Relaxed point defects in CoPt (P4/mmm)

Each is one defect in a periodic cell, named by the atoms that it adds and removes. Nearby atoms may have rearranged, and its site needn't be the most stable one. Unless it was free, the lattice is the bulk crystal's, which may come from another functional.

One interstitial H atom (Co16HPt16, net moment 38.5 μB), relaxed in r2SCAN with the lattice free:
33
Lattice="-5.3648 -5.3648 0 -5.3648 5.3648 0 16.0944 0 -7.4697" pbc="T T T"
Pt 6.704 -4.037 -5.64
Pt 4.021 -1.354 -5.552
Pt 6.704 -1.358 -5.603
Pt 9.386 -1.354 -5.552
Pt 4.018 1.328 -5.603
Pt 6.704 1.328 -5.616
Pt 9.39 1.328 -5.603
Pt 6.704 4.015 -5.603
Co 2.66 -2.716 -3.732
Co 0.019 0.008 -3.74
Co 2.66 0.008 -3.74
Co 5.383 0.008 -3.732
Co 8.024 0.008 -3.732
Co 0.019 2.649 -3.74
Co 2.66 2.649 -3.74
Co 5.383 2.649 -3.732
Pt -1.34 -4.037 -1.869
Pt -4.026 -1.35 -1.869
Pt -1.343 -1.354 -1.921
Pt 1.339 -1.358 -1.869
Pt -1.347 1.328 -1.869
Pt 1.339 1.328 -1.856
Pt -1.343 4.011 -1.921
Pt -4.026 1.328 -1.832
Co -8.034 -2.68 -0.001
Co -5.437 -2.625 -0.001
Co -7.979 -0.083 -0.001
Co -5.382 -0.028 -0.001
Co -2.669 -0.028 -0.001
H -9.391 1.328 -0.001
Co -7.979 2.74 -0.001
Co -5.382 2.685 -0.001
Co -5.437 5.281 -0.001

One interstitial B atom (BCo32Pt32, net moment 77.1 μB), relaxed in r2SCAN with the lattice free:
65
Lattice="-5.3749 -5.3749 -7.4581 -5.3749 -5.3749 7.4581 -5.3749 5.3749 7.4581" pbc="T T T"
Co -5.465 -5.458 -3.741
B -4.04 -4.033 -3.741
Pt -6.731 -6.724 -1.874
Pt -6.75 -4.033 -1.859
Pt -4.04 -4.033 -1.722
Co -8.044 -8.037 -0.021
Co -8.063 -5.386 -0.012
Co -5.411 -5.404 -0.002
Co -8.063 -2.681 -0.012
Co -5.411 -2.663 -0.002
Co -2.669 -2.663 -0.002
Co -8.044 -0.029 -0.021
Co -5.393 -0.011 -0.012
Co -2.688 -0.011 -0.012
Co -0.036 -0.029 -0.021
Pt -9.415 -9.408 1.698
Pt -9.415 -6.699 1.835
Pt -9.415 -4.033 1.848
Pt -4.04 -4.033 1.832
Pt -9.415 -1.368 1.835
Pt -6.724 -6.717 1.851
Pt -6.732 -4.033 1.86
Pt -6.724 -1.35 1.851
Pt -4.04 -1.341 1.86
Pt -1.356 -1.35 1.851
Co -10.84 -7.983 3.717
Co -7.99 -7.983 3.717
Co -10.761 -5.377 3.717
Co -8.069 -5.377 3.717
Co -5.374 -5.367 3.717
Co -10.761 -2.689 3.717
Co -8.069 -2.689 3.717
Co -5.374 -2.7 3.717
Co -2.707 -2.7 3.717
Co -7.99 -0.084 3.717
Co -5.384 -0.004 3.717
Co -2.696 -0.004 3.717
Pt -12.106 -6.717 5.584
Pt -9.415 -6.699 5.599
Pt -6.724 -6.717 5.584
Pt -12.098 -4.033 5.575
Pt -9.415 -4.033 5.587
Pt -6.732 -4.033 5.575
Pt -4.04 -4.033 5.602
Pt -9.415 -1.368 5.599
Pt -6.724 -1.35 5.584
Pt -4.04 -1.341 5.575
Pt -6.705 1.341 5.599
Pt -4.04 1.341 5.587
Co -10.768 -2.681 7.446
Co -8.063 -2.681 7.446
Co -5.411 -2.663 7.437
Co -5.393 -0.011 7.446
Co -5.393 2.694 7.446
Co -8.044 -0.029 7.456
Pt -12.08 -4.033 9.294
Pt -9.415 -4.033 9.306
Pt -6.75 -4.033 9.294
Pt -9.415 -1.351 9.318
Pt -6.731 -1.342 9.309
Pt -6.723 1.341 9.318
Co -10.759 -2.688 11.175
Co -8.071 -2.688 11.175
Co -8.081 0.008 11.175
Pt -9.415 -1.351 13.033

One interstitial N atom (Co32NPt32, net moment 78.2 μB), relaxed in r2SCAN with the lattice free:
65
Lattice="-5.3669 -5.3669 -7.4801 -5.3669 -5.3669 7.4801 -5.3669 5.3669 7.4801" pbc="T T T"
Pt -6.717 -6.71 -5.57
Co -5.398 -5.391 -3.752
N -4.034 -4.027 -3.752
Pt -6.717 -6.71 -1.934
Pt -9.401 -9.394 -1.815
Pt -9.401 -4.027 -1.842
Pt -6.739 -4.027 -1.838
Pt -4.034 -1.322 -1.838
Pt -4.034 -4.027 -1.628
Co -8.001 -7.994 -0.036
Co -8.024 -5.404 -0.012
Co -5.435 -5.428 0.013
Co -8.024 -2.65 -0.012
Co -5.435 -2.627 0.013
Co -2.634 -2.627 0.013
Co -8.001 -0.061 -0.036
Co -0.068 -0.061 -0.036
Co -5.411 -0.037 -0.012
Co -2.657 -0.037 -0.012
Pt -9.401 -9.394 1.605
Pt -9.401 -6.689 1.815
Pt -9.401 -4.027 1.819
Pt -4.034 -4.027 1.792
Pt -9.401 -1.366 1.815
Pt -12.084 -6.712 1.91
Pt -6.718 -6.712 1.91
Pt -12.077 -4.027 1.874
Pt -6.725 -4.027 1.874
Pt -6.718 -1.343 1.91
Pt -4.034 -1.336 1.874
Co -10.765 -8.031 3.728
Co -8.038 -8.031 3.728
Co -10.71 -5.362 3.728
Co -8.092 -5.362 3.728
Co -5.339 -5.332 3.728
Co -10.71 -2.693 3.728
Co -8.092 -2.693 3.728
Co -5.339 -2.723 3.728
Co -2.73 -2.723 3.728
Co -8.038 -0.024 3.728
Co -5.369 0.031 3.728
Co -2.7 0.031 3.728
Co -5.369 2.648 3.728
Co -2.7 2.648 3.728
Pt -12.084 -6.712 5.546
Pt -6.718 -6.712 5.546
Pt -6.718 -1.343 5.546
Pt -12.077 -4.027 5.583
Pt -9.401 -4.027 5.638
Pt -6.725 -4.027 5.583
Pt -9.401 -1.366 5.642
Pt -4.034 -1.336 5.583
Pt -6.696 1.339 5.642
Co -5.435 -2.627 7.444
Co -10.778 -2.65 7.468
Co -8.024 -2.65 7.468
Co -8.001 -0.061 7.493
Co -5.411 -0.037 7.468
Co -5.411 2.716 7.468
Pt -12.063 -4.027 9.295
Pt -9.401 -4.027 9.299
Pt -6.739 -4.027 9.295
Pt -9.401 -1.352 9.354
Co -8.097 0.035 11.208
Pt -9.401 -1.352 13.063

One interstitial C atom (CCo32Pt32, net moment 77 μB), relaxed in r2SCAN with the lattice free:
65
Lattice="-5.3747 -5.3747 -7.4509 -5.3747 -5.3747 7.4509 -5.3747 5.3747 7.4509" pbc="T T T"
Pt -6.727 -6.721 -5.558
Co -5.405 -5.398 -3.737
C -4.04 -4.033 -3.737
Pt -6.727 -6.721 -1.916
Pt -9.415 -9.408 -1.818
Pt -9.415 -4.033 -1.837
Pt -6.756 -4.033 -1.838
Pt -4.04 -4.033 -1.702
Co -8.024 -8.017 -0.024
Co -8.04 -5.408 -0.012
Co -5.431 -5.424 0.001
Co -8.04 -2.658 -0.012
Co -5.431 -2.643 0.001
Co -2.649 -2.643 0.001
Co -8.024 -0.049 -0.024
Co -5.415 -0.034 -0.012
Co -2.665 -0.034 -0.012
Co -0.056 -0.049 -0.024
Pt -9.415 -9.408 1.679
Pt -9.415 -6.692 1.815
Pt -9.415 -4.033 1.813
Pt -4.04 -4.033 1.795
Pt -9.415 -1.374 1.815
Pt -12.102 -6.721 1.893
Pt -6.727 -6.721 1.893
Pt -6.734 -4.033 1.86
Pt -6.727 -1.346 1.893
Pt -4.04 -1.339 1.86
Co -10.779 -8.043 3.714
Co -8.05 -8.043 3.714
Co -10.734 -5.364 3.714
Co -8.095 -5.364 3.714
Co -5.352 -5.345 3.714
Co -10.734 -2.703 3.714
Co -8.095 -2.703 3.714
Co -5.352 -2.722 3.714
Co -2.729 -2.722 3.714
Co -8.05 -0.023 3.714
Co -5.37 0.022 3.714
Co -2.71 0.022 3.714
Co -5.37 2.661 3.714
Co -2.71 2.661 3.714
Pt -12.102 -6.721 5.535
Pt -6.727 -6.721 5.535
Pt -6.727 -1.346 5.535
Pt -9.415 -6.692 5.613
Pt -12.096 -4.033 5.567
Pt -9.415 -4.033 5.614
Pt -6.734 -4.033 5.567
Pt -9.415 -1.374 5.613
Pt -4.04 -1.339 5.567
Pt -6.699 1.341 5.613
Co -10.79 -2.658 7.439
Co -8.04 -2.658 7.439
Co -5.431 -2.643 7.427
Co -5.415 -0.034 7.439
Co -5.415 2.717 7.439
Co -8.024 -0.049 7.452
Pt -12.074 -4.033 9.266
Pt -9.415 -4.033 9.264
Pt -6.756 -4.033 9.266
Pt -9.415 -1.352 9.311
Pt -6.721 1.341 9.311
Co -8.103 0.03 11.165
Pt -9.415 -1.352 13.018
